Relaxed crystal structures

Co2OF3 (Imma), relaxed in r2SCAN+U:
{"group": "Imma", "cell": {"a": 6.226, "b": 6.732, "c": 6.331}, "sites": [["Co", "4c", 0.25, 0.25, 0.25], ["Co", "4e", 0, 0.25, 0.7144], ["O", "4e", 0, 0.25, 0.44], ["F", "4e", 0, 0.25, 0.0268], ["F", "8g", 0.25, 0.5563, 0.25]]}

CoF4 (R-3), relaxed in r2SCAN+U:
{"group": "R-3", "cell": {"a": 4.803, "c": 26.52}, "sites": [["Co", "3a", 0, 0, 0], ["Co", "6c", 0, 0, 0.2434], ["F", "18f", 0.3265, 0.0389, 0.0383], ["F", "18f", 0.996, 0.6451, 0.1197]]}

CoF4 (P-1), relaxed in r2SCAN+U:
{"group": "P-1", "cell": {"a": 4.809, "b": 5.175, "c": 7.123, "alpha": 84.45, "beta": 90.07, "gamma": 90.07}, "sites": [["Co", "1e", 0.5, 0.5, 0], ["Co", "1b", 0, 0, 0.5], ["Co", "1h", 0.5, 0.5, 0.5], ["F", "2i", 0.2053, 0.3426, 0.9379], ["F", "2i", 0.6576, 0.2068, 0.0593], ["F", "2i", 0.1234, -0.0013, 0.2799], ["F", "2i", 0.6762, 0.8136, 0.4271], ["F", "2i", 0.1882, 0.6773, 0.5742], ["F", "2i", 0.6461, 0.5001, 0.7397]]}
